Relaxed structures from a DFT study of GaMe3 adsorbed on hydroxylated β-Ga2O3(010), with 5.8 terminal OH and 5.8 bridging OH per nm²

They can include metastable forms and reference structures, such as a clean host or a free molecule. Learned potentials proposed many of the starting structures, and made any amorphous part.

A slab (C3Ga49H41O88), relaxed in r2SCAN+rVV10 with the first 64 atoms held:
181
Lattice="11.595 0 0 -2.9132 11.8541 0 0 0 33" pbc="T T F"
H 0.086 2.013 5
H 5.877 2.017 5.003
H 3.481 5.823 5.08
H 9.279 5.826 5.08
H 0.776 6.104 5.14
H 6.575 6.106 5.142
H 3.143 9.469 5.338
H 8.938 9.467 5.337
O 2.661 6.245 5.365
O 8.458 6.245 5.366
O -0.102 5.953 5.536
O 5.697 5.956 5.538
O 2.764 10.25 5.752
O 8.56 10.249 5.751
O -0.211 1.915 5.909
O 5.583 1.913 5.912
H -0.789 7.461 6.334
H 5.008 7.463 6.335
H 4.661 0.448 6.402
H 10.461 0.448 6.402
H -1.98 11.414 6.382
H 3.818 11.414 6.382
H 4.384 3.201 6.571
H 10.173 3.206 6.567
Ga 0.117 4.928 7.009
Ga 5.914 4.929 7.009
Ga 2.827 6.977 6.999
Ga 8.624 6.977 7
O 1.466 0.061 7.066
O 7.263 0.061 7.067
O -1.32 7.886 7.054
O 4.476 7.888 7.054
O 1.3 11.826 7.138
O 7.098 11.827 7.137
O 1.547 3.789 7.156
O 7.344 3.789 7.156
O 4.306 3.982 7.152
O 10.102 3.982 7.155
O 1.374 8.075 7.207
O 7.172 8.075 7.207
Ga 1.709 9.922 7.244
Ga 7.506 9.922 7.244
Ga 1.116 1.959 7.26
Ga 6.912 1.959 7.261
Ga 2.921 4.041 8.534
Ga 8.717 4.042 8.535
Ga 4.236 1.048 8.644
Ga 10.034 1.049 8.644
O 2.686 2.036 8.598
O 8.483 2.036 8.598
O 0.06 5.902 8.586
O 5.857 5.903 8.587
O 2.857 5.961 8.554
O 8.654 5.961 8.554
Ga -0.029 7.827 8.558
Ga 5.768 7.827 8.558
O 0.17 9.835 8.603
O 5.967 9.835 8.604
Ga -1.381 10.825 8.586
Ga 4.416 10.825 8.587
O 2.834 9.941 8.747
O 8.632 9.941 8.747
O 0.025 1.931 8.768
O 5.823 1.93 8.769
O 4.152 3.978 10.045
O 9.947 3.982 10.048
O -1.293 7.88 10.039
O 4.503 7.883 10.039
O 1.542 3.845 10.132
O 7.338 3.85 10.133
Ga -0.035 4.838 10.069
Ga 5.762 4.841 10.073
Ga 2.897 7.005 10.068
Ga 8.694 7.004 10.072
O 1.331 8.015 10.14
O 7.127 8.016 10.139
O 4.277 0.046 10.189
O 10.07 0.051 10.19
Ga 1.329 1.866 10.219
Ga 7.125 1.87 10.222
Ga 1.55 9.992 10.217
Ga 7.346 9.995 10.211
O -1.4 11.812 10.157
O 4.395 11.814 10.158
Ga 2.986 4.036 11.557
Ga 8.778 4.047 11.562
O 0.054 5.904 11.57
O 5.843 5.909 11.573
O 2.816 5.956 11.582
O 8.608 5.963 11.591
Ga -0.127 7.819 11.566
Ga 5.67 7.824 11.561
O 0.093 9.796 11.65
O 5.887 9.8 11.648
Ga 4.355 1.057 11.737
Ga 10.146 1.069 11.735
O 0.171 1.921 11.739
O 5.967 1.924 11.742
O 2.779 2.055 11.658
O 8.57 2.067 11.659
O 8.504 9.942 11.742
Ga -1.475 10.81 11.712
Ga 4.319 10.815 11.714
O 2.709 9.936 11.754
O 4.294 4.016 12.996
O 10.085 4.016 12.999
O -1.415 7.844 13.017
O 4.38 7.842 13.025
Ga 0.082 4.891 13.089
Ga 5.875 4.913 13.102
Ga 2.797 6.949 13.122
Ga 8.597 6.955 13.139
O 1.636 3.903 13.162
O 7.424 3.922 13.176
O 1.252 7.945 13.17
O 7.04 7.943 13.163
Ga 1.45 9.949 13.245
Ga 7.246 9.969 13.228
O 4.272 0.02 13.258
O 10.059 0.039 13.256
Ga 1.405 1.889 13.255
Ga 7.202 1.905 13.261
O -1.432 11.823 13.261
O 4.357 11.835 13.257
Ga 3.207 3.973 14.504
Ga 9.008 4 14.52
Ga -0.315 7.849 14.538
Ga 5.518 7.864 14.518
O 0.016 1.977 14.629
O 5.811 1.968 14.64
O 2.781 2.152 14.629
O 8.581 2.173 14.624
O 0.102 5.953 14.609
O 5.872 5.976 14.641
O 0.045 9.688 14.588
O 5.836 9.705 14.575
O 2.829 5.863 14.656
O 8.643 5.889 14.677
O 8.551 9.88 14.716
Ga 4.208 1.016 14.824
Ga 10.005 1.029 14.829
O 2.756 9.894 14.791
Ga -1.402 10.8 14.811
Ga 4.406 10.831 14.813
H -0.025 2.743 15.23
H 5.745 2.751 15.219
H 5.41 5.438 15.338
H -0.356 5.462 15.334
H 3.339 6.353 15.348
H 9.185 6.403 15.358
H 8.021 10.246 15.46
H 2.217 10.366 15.482
O 4.549 4.047 15.829
O 10.332 4.049 15.869
H 3.645 8.409 15.945
O -1.383 7.494 16.011
O 4.284 7.678 15.973
O 10.266 0.001 16.287
O 1.539 11.816 16.269
H 7.315 7.606 16.414
H -1.842 8.238 16.415
O -1.229 11.55 16.431
O 4.604 11.653 16.393
H 0.85 0.075 16.736
H 6.687 0.18 16.706
H 0.676 11.659 16.692
H 6.489 11.715 16.713
H 4.308 4.133 16.758
H 10.033 4.07 16.782
H 7.132 9.198 17.187
C 7.009 8.123 17.335
Ga 5.157 7.667 17.909
H 5.583 5.087 18.043
H 7.725 7.801 18.098
H 3.842 5.462 18.241
H 4.137 10.009 18.255
C 4.862 5.787 18.475
H 2.951 8.755 18.665
C 4.006 9.035 18.73
H 4.962 5.715 19.562
H 4.239 9.149 19.791

A slab (C3Ga49H41O88), relaxed in r2SCAN+rVV10 with the first 64 atoms held:
181
Lattice="11.595 0 0 -2.9132 11.8541 0 0 0 33" pbc="T T F"
H 0.086 2.013 5
H 5.877 2.017 5.003
H 3.481 5.823 5.08
H 9.279 5.826 5.08
H 0.776 6.104 5.14
H 6.575 6.106 5.142
H 3.143 9.469 5.338
H 8.938 9.467 5.337
O 2.661 6.245 5.365
O 8.458 6.245 5.366
O -0.102 5.953 5.536
O 5.697 5.956 5.538
O 2.764 10.25 5.752
O 8.56 10.249 5.751
O -0.211 1.915 5.909
O 5.583 1.913 5.912
H -0.789 7.461 6.334
H 5.008 7.463 6.335
H 4.661 0.448 6.402
H 10.461 0.448 6.402
H -1.98 11.414 6.382
H 3.818 11.414 6.382
H 4.384 3.201 6.571
H 10.173 3.206 6.567
Ga 0.117 4.928 7.009
Ga 5.914 4.929 7.009
Ga 2.827 6.977 6.999
Ga 8.624 6.977 7
O 1.466 0.061 7.066
O 7.263 0.061 7.067
O -1.32 7.886 7.054
O 4.476 7.888 7.054
O 1.3 11.826 7.138
O 7.098 11.827 7.137
O 1.547 3.789 7.156
O 7.344 3.789 7.156
O 4.306 3.982 7.152
O 10.102 3.982 7.155
O 1.374 8.075 7.207
O 7.172 8.075 7.207
Ga 1.709 9.922 7.244
Ga 7.506 9.922 7.244
Ga 1.116 1.959 7.26
Ga 6.912 1.959 7.261
Ga 2.921 4.041 8.534
Ga 8.717 4.042 8.535
Ga 4.236 1.048 8.644
Ga 10.034 1.049 8.644
O 2.686 2.036 8.598
O 8.483 2.036 8.598
O 0.06 5.902 8.586
O 5.857 5.903 8.587
O 2.857 5.961 8.554
O 8.654 5.961 8.554
Ga -0.029 7.827 8.558
Ga 5.768 7.827 8.558
O 0.17 9.835 8.603
O 5.967 9.835 8.604
Ga -1.381 10.825 8.586
Ga 4.416 10.825 8.587
O 2.834 9.941 8.747
O 8.632 9.941 8.747
O 0.025 1.931 8.768
O 5.823 1.93 8.769
O -1.29 7.875 10.043
O 4.506 7.882 10.04
O 1.545 3.848 10.134
O 7.337 3.852 10.133
O 4.152 3.981 10.05
O 9.946 3.984 10.05
Ga -0.033 4.84 10.074
Ga 5.762 4.846 10.077
Ga 2.901 6.999 10.075
Ga 8.695 7.005 10.07
O 1.33 8.004 10.138
O 7.128 8.017 10.14
O 4.279 0.043 10.185
O 10.072 0.052 10.189
Ga 1.33 1.87 10.216
Ga 7.126 1.875 10.218
Ga 1.547 9.984 10.209
Ga 7.346 9.995 10.212
O -1.4 11.813 10.155
O 4.39 11.82 10.151
O 2.781 2.054 11.647
O 8.571 2.064 11.648
Ga 2.991 4.043 11.569
Ga 8.78 4.054 11.566
O 0.049 5.884 11.588
O 5.841 5.905 11.583
O 2.825 5.96 11.597
O 8.605 5.971 11.592
Ga -0.123 7.801 11.57
Ga 5.672 7.823 11.567
O 0.096 9.79 11.641
O 5.89 9.81 11.646
Ga 4.354 1.056 11.727
Ga 10.152 1.073 11.73
O 0.178 1.926 11.746
O 2.707 9.927 11.739
O 8.501 9.947 11.747
Ga -1.473 10.8 11.704
Ga 4.314 10.807 11.696
O 5.961 1.934 11.75
O 4.291 3.992 13.02
O 10.068 4.002 13.014
O -1.412 7.852 13.018
O 4.381 7.867 13.016
Ga 0.073 4.86 13.11
Ga 5.867 4.892 13.107
Ga 2.807 6.96 13.141
Ga 8.589 6.983 13.129
O 4.293 0.02 13.244
Ga 1.446 1.877 13.238
Ga 7.218 1.904 13.232
O 1.648 3.903 13.172
O 7.424 3.911 13.167
O 1.242 7.931 13.164
O 7.033 7.973 13.163
Ga 1.439 9.941 13.223
Ga 7.236 9.987 13.232
O 4.372 11.831 13.233
O 10.082 0.061 13.264
O -1.409 11.812 13.251
Ga 3.178 4.001 14.53
Ga 8.974 4.012 14.53
Ga -0.3 7.83 14.536
Ga 5.5 7.875 14.525
O 0.069 1.994 14.629
O 2.848 2.143 14.586
O 8.578 2.16 14.61
O 0.08 5.924 14.627
O 5.891 5.969 14.612
O 0.044 9.683 14.579
O 5.834 9.728 14.605
O 2.851 5.897 14.676
O 8.619 5.921 14.657
O 2.744 9.875 14.736
O 8.531 9.902 14.735
Ga 4.252 0.999 14.815
Ga 10.042 1.082 14.822
O 5.894 1.956 14.78
Ga -1.402 10.79 14.8
Ga 4.374 10.813 14.779
H -0.4 5.444 15.349
H 9.145 6.415 15.349
H 0.339 2.464 15.436
H 5.413 5.529 15.35
H 3.366 6.401 15.373
H 2.188 10.283 15.444
H 6.469 1.542 15.465
H 8 10.307 15.459
H 5.033 3.432 15.944
O 10.187 4.087 15.936
O 4.394 4.16 15.988
O -1.361 7.524 16.023
O 4.447 7.524 15.998
O 7.293 0 16.271
O 10.236 0.036 16.283
O 1.502 11.779 16.262
H 1.333 4.032 16.367
O -1.25 11.547 16.424
H -1.695 8.307 16.469
H 4.104 8.257 16.514
H 0.624 11.665 16.671
H 6.468 11.788 16.726
H 0.819 0.027 16.755
H 9.835 4.249 16.815
H 3.564 11.728 16.779
H 1.705 2.361 16.913
C 1.677 3.412 17.21
Ga 3.453 4.028 17.895
H 0.91 3.54 17.98
H 2.772 6.516 18.024
H 4.7 1.758 18.066
H 4.459 6.328 18.522
C 4.694 2.687 18.643
C 3.467 5.877 18.573
H 5.715 3.077 18.681
H 3.153 5.877 19.621
H 4.416 2.426 19.667

A slab (C3Ga49H41O88), relaxed in r2SCAN+rVV10 with the first 64 atoms held:
181
Lattice="11.595 0 0 -2.9132 11.8541 0 0 0 33" pbc="T T F"
H 0.086 2.013 5
H 5.877 2.017 5.003
H 3.481 5.823 5.08
H 9.279 5.826 5.08
H 0.776 6.104 5.14
H 6.575 6.106 5.142
H 3.143 9.469 5.338
H 8.938 9.467 5.337
O 2.661 6.245 5.365
O 8.458 6.245 5.366
O -0.102 5.953 5.536
O 5.697 5.956 5.538
O 2.764 10.25 5.752
O 8.56 10.249 5.751
O -0.211 1.915 5.909
O 5.583 1.913 5.912
H -0.789 7.461 6.334
H 5.008 7.463 6.335
H 4.661 0.448 6.402
H 10.461 0.448 6.402
H -1.98 11.414 6.382
H 3.818 11.414 6.382
H 4.384 3.201 6.571
H 10.173 3.206 6.567
Ga 0.117 4.928 7.009
Ga 5.914 4.929 7.009
Ga 2.827 6.977 6.999
Ga 8.624 6.977 7
O 1.466 0.061 7.066
O 7.263 0.061 7.067
O -1.32 7.886 7.054
O 4.476 7.888 7.054
O 1.3 11.826 7.138
O 7.098 11.827 7.137
O 1.547 3.789 7.156
O 7.344 3.789 7.156
O 4.306 3.982 7.152
O 10.102 3.982 7.155
O 1.374 8.075 7.207
O 7.172 8.075 7.207
Ga 1.709 9.922 7.244
Ga 7.506 9.922 7.244
Ga 1.116 1.959 7.26
Ga 6.912 1.959 7.261
Ga 2.921 4.041 8.534
Ga 8.717 4.042 8.535
Ga 4.236 1.048 8.644
Ga 10.034 1.049 8.644
O 2.686 2.036 8.598
O 8.483 2.036 8.598
O 0.06 5.902 8.586
O 5.857 5.903 8.587
O 2.857 5.961 8.554
O 8.654 5.961 8.554
Ga -0.029 7.827 8.558
Ga 5.768 7.827 8.558
O 0.17 9.835 8.603
O 5.967 9.835 8.604
Ga -1.381 10.825 8.586
Ga 4.416 10.825 8.587
O 2.834 9.941 8.747
O 8.632 9.941 8.747
O 0.025 1.931 8.768
O 5.823 1.93 8.769
O -1.285 7.878 10.043
O 4.509 7.878 10.042
O 1.542 3.85 10.134
O 7.338 3.852 10.134
O 4.147 3.98 10.058
O 9.946 3.986 10.053
Ga -0.034 4.845 10.081
Ga 5.759 4.843 10.076
Ga 2.902 7.001 10.071
Ga 8.7 7.009 10.062
O 1.333 8.009 10.137
O 7.127 8.011 10.136
O 4.278 0.048 10.189
O 10.07 0.049 10.185
Ga 1.33 1.875 10.216
Ga 7.123 1.875 10.218
Ga 1.548 9.99 10.213
Ga 7.343 9.991 10.209
O -1.403 11.817 10.153
O 4.391 11.819 10.153
Ga 2.983 4.048 11.581
Ga 8.777 4.058 11.567
O 0.047 5.889 11.596
O 5.836 5.888 11.589
O 2.817 5.963 11.589
O 8.604 5.974 11.583
Ga -0.112 7.808 11.569
Ga 5.679 7.809 11.567
O 0.097 9.8 11.641
O 5.888 9.8 11.638
Ga 4.352 1.06 11.734
Ga 10.15 1.072 11.72
O 0.17 1.933 11.743
O 5.961 1.941 11.747
O 2.777 2.061 11.651
O 8.571 2.067 11.653
O 2.706 9.933 11.745
O 8.503 9.937 11.737
Ga -1.477 10.8 11.7
Ga 4.317 10.803 11.698
O 10.059 4.029 13.019
O 4.39 7.836 13.017
O -1.406 7.859 13.011
O 4.266 4.008 13.056
Ga 0.069 4.878 13.13
Ga 5.853 4.869 13.117
Ga 2.793 6.967 13.128
Ga 8.598 7.004 13.1
O 10.079 0.044 13.243
Ga 1.433 1.88 13.232
Ga 7.225 1.891 13.231
O 1.635 3.913 13.177
O 7.431 3.912 13.181
O 1.236 7.945 13.16
O 7.037 7.976 13.152
Ga 1.438 9.965 13.232
Ga 7.232 9.973 13.222
O -1.42 11.812 13.244
O 4.383 11.823 13.235
O 4.289 0.043 13.262
Ga 8.981 3.99 14.54
Ga -0.309 7.847 14.541
Ga 5.475 7.872 14.532
O 0.043 2.013 14.633
O 2.8 2.14 14.593
O 8.6 2.145 14.62
Ga 3.146 4.002 14.566
O 5.946 5.942 14.647
O 0.046 9.694 14.586
O 5.829 9.718 14.59
O 5.886 1.995 14.685
O 0.059 5.941 14.651
O 2.858 5.92 14.656
O 8.541 5.951 14.662
O 2.744 9.886 14.739
O 8.53 9.902 14.725
Ga 10.045 1.033 14.806
Ga 4.253 1.06 14.829
Ga -1.403 10.798 14.799
Ga 4.377 10.821 14.795
H 6.895 5.91 14.919
H -0.447 5.486 15.376
H 3.365 6.42 15.362
H 9.087 6.442 15.358
H 2.196 10.298 15.45
H 6.409 1.855 15.491
H 0.475 2.203 15.487
H 7.997 10.293 15.453
O 9.987 4.344 16.03
O -1.439 7.548 15.975
O 4.453 7.515 16.02
O 4.081 4.014 16.181
H 4.682 4.772 16.205
O 10.243 0.024 16.29
O 1.538 11.835 16.266
O 4.467 11.753 16.339
H 1.026 3.821 16.441
H -1.769 8.323 16.437
O -1.271 11.575 16.413
H 4.066 8.264 16.482
H 10.307 3.609 16.561
H 0.678 11.719 16.706
H 6.465 11.762 16.717
H -2.135 11.804 16.78
H 3.607 11.772 16.784
H 1.521 2.155 16.956
C 1.357 3.187 17.276
H 2.341 6.389 17.783
H 0.567 3.21 18.032
Ga 3.069 3.923 18.012
H 4.372 1.743 18.407
C 2.966 5.837 18.491
H 3.948 6.314 18.521
C 4.246 2.671 18.971
H 5.236 3.103 19.136
H 2.514 5.951 19.48
H 3.838 2.409 19.951

A slab (C3Ga49H41O88), relaxed in r2SCAN+rVV10 with the first 64 atoms held:
181
Lattice="11.595 0 0 -2.9132 11.8541 0 0 0 33" pbc="T T F"
H 0.086 2.013 5
H 5.877 2.017 5.003
H 3.481 5.823 5.08
H 9.279 5.826 5.08
H 0.776 6.104 5.14
H 6.575 6.106 5.142
H 3.143 9.469 5.338
H 8.938 9.467 5.337
O 2.661 6.245 5.365
O 8.458 6.245 5.366
O -0.102 5.953 5.536
O 5.697 5.956 5.538
O 2.764 10.25 5.752
O 8.56 10.249 5.751
O -0.211 1.915 5.909
O 5.583 1.913 5.912
H -0.789 7.461 6.334
H 5.008 7.463 6.335
H 4.661 0.448 6.402
H 10.461 0.448 6.402
H -1.98 11.414 6.382
H 3.818 11.414 6.382
H 4.384 3.201 6.571
H 10.173 3.206 6.567
Ga 0.117 4.928 7.009
Ga 5.914 4.929 7.009
Ga 2.827 6.977 6.999
Ga 8.624 6.977 7
O 1.466 0.061 7.066
O 7.263 0.061 7.067
O -1.32 7.886 7.054
O 4.476 7.888 7.054
O 1.3 11.826 7.138
O 7.098 11.827 7.137
O 1.547 3.789 7.156
O 7.344 3.789 7.156
O 4.306 3.982 7.152
O 10.102 3.982 7.155
O 1.374 8.075 7.207
O 7.172 8.075 7.207
Ga 1.709 9.922 7.244
Ga 7.506 9.922 7.244
Ga 1.116 1.959 7.26
Ga 6.912 1.959 7.261
Ga 2.921 4.041 8.534
Ga 8.717 4.042 8.535
Ga 4.236 1.048 8.644
Ga 10.034 1.049 8.644
O 2.686 2.036 8.598
O 8.483 2.036 8.598
O 0.06 5.902 8.586
O 5.857 5.903 8.587
O 2.857 5.961 8.554
O 8.654 5.961 8.554
Ga -0.029 7.827 8.558
Ga 5.768 7.827 8.558
O 0.17 9.835 8.603
O 5.967 9.835 8.604
Ga -1.381 10.825 8.586
Ga 4.416 10.825 8.587
O 2.834 9.941 8.747
O 8.632 9.941 8.747
O 0.025 1.931 8.768
O 5.823 1.93 8.769
O 4.152 3.978 10.045
O 9.947 3.982 10.049
O -1.293 7.88 10.039
O 4.503 7.883 10.039
O 1.542 3.845 10.132
O 7.338 3.85 10.133
Ga -0.035 4.838 10.069
Ga 5.762 4.841 10.073
Ga 2.897 7.005 10.068
Ga 8.694 7.005 10.072
O 1.331 8.015 10.14
O 7.127 8.016 10.139
O 4.277 0.046 10.189
O 10.07 0.051 10.19
Ga 1.329 1.866 10.219
Ga 7.125 1.87 10.222
Ga 1.55 9.992 10.217
Ga 7.346 9.995 10.211
O -1.4 11.812 10.157
O 4.395 11.814 10.158
Ga 2.986 4.036 11.557
Ga 8.778 4.047 11.562
O 0.054 5.904 11.57
O 5.843 5.909 11.573
O 2.816 5.956 11.582
O 8.608 5.964 11.591
Ga -0.127 7.819 11.566
Ga 5.67 7.824 11.561
O 0.093 9.796 11.65
O 5.887 9.801 11.648
Ga 4.355 1.057 11.737
Ga 10.146 1.069 11.735
O 0.171 1.921 11.739
O 5.967 1.924 11.743
O 2.779 2.055 11.659
O 8.57 2.067 11.659
O 8.504 9.942 11.742
Ga -1.475 10.81 11.713
Ga 4.319 10.815 11.714
O 2.709 9.937 11.754
O 4.294 4.017 12.996
O 10.085 4.016 12.999
O -1.415 7.844 13.017
O 4.379 7.842 13.024
Ga 0.082 4.892 13.089
Ga 5.875 4.913 13.102
Ga 2.797 6.949 13.122
Ga 8.597 6.956 13.139
O 1.636 3.903 13.162
O 7.424 3.922 13.176
O 1.252 7.945 13.17
O 7.04 7.944 13.162
Ga 1.45 9.949 13.245
Ga 7.245 9.97 13.227
O 4.272 0.02 13.258
O 10.059 0.039 13.257
Ga 1.405 1.889 13.255
Ga 7.202 1.905 13.261
O -1.432 11.823 13.262
O 4.357 11.835 13.258
Ga 3.207 3.973 14.505
Ga 9.008 4 14.52
Ga -0.315 7.849 14.538
Ga 5.517 7.865 14.516
O 0.016 1.977 14.629
O 5.811 1.968 14.641
O 2.781 2.153 14.629
O 8.581 2.173 14.624
O 0.101 5.954 14.61
O 5.872 5.977 14.641
O 0.045 9.689 14.588
O 5.836 9.705 14.574
O 2.829 5.863 14.656
O 8.642 5.889 14.677
O 8.551 9.879 14.715
Ga 4.208 1.016 14.823
Ga 10.005 1.029 14.829
O 2.756 9.894 14.791
Ga -1.402 10.8 14.812
Ga 4.406 10.831 14.814
H -0.023 2.742 15.231
H 5.745 2.751 15.22
H 5.41 5.439 15.338
H -0.357 5.462 15.334
H 3.338 6.354 15.347
H 9.185 6.403 15.358
H 8.021 10.243 15.46
H 2.217 10.364 15.483
O 4.549 4.048 15.829
O 10.331 4.049 15.869
H 3.643 8.409 15.941
O -1.384 7.495 16.012
O 4.283 7.679 15.971
O 10.266 0.003 16.288
O 1.538 11.817 16.269
H 7.314 7.622 16.434
H -1.842 8.24 16.415
O -1.231 11.548 16.432
O 4.603 11.651 16.395
H 0.848 0.075 16.736
H 6.686 0.177 16.708
H 0.675 11.66 16.691
H 6.489 11.717 16.715
H 4.309 4.133 16.758
H 10.031 4.07 16.782
H 7.108 9.22 17.189
C 6.997 8.145 17.348
Ga 5.146 7.672 17.911
H 5.593 5.096 18.036
H 7.711 7.841 18.12
H 3.85 5.456 18.244
H 4.093 10.001 18.255
C 4.869 5.788 18.473
H 2.92 8.73 18.649
C 3.971 9.024 18.725
H 4.975 5.715 19.559
H 4.191 9.139 19.79

The free adsorbate (C3GaH9), relaxed in r2SCAN+rVV10:
13
C3GaH9
Ga 0.001 0.002 -0.002
C -1.273 1.389 0.538
H -1.398 2.133 -0.251
H -0.881 1.922 1.409
H -2.252 0.989 0.802
C -0.44 -1.888 0.273
H -0.703 -2.07 1.318
H 0.371 -2.562 -0.002
H -1.321 -2.153 -0.319
C 1.715 0.501 -0.813
H 1.758 0.127 -1.84
H 1.88 1.577 -0.836
H 2.543 0.031 -0.277
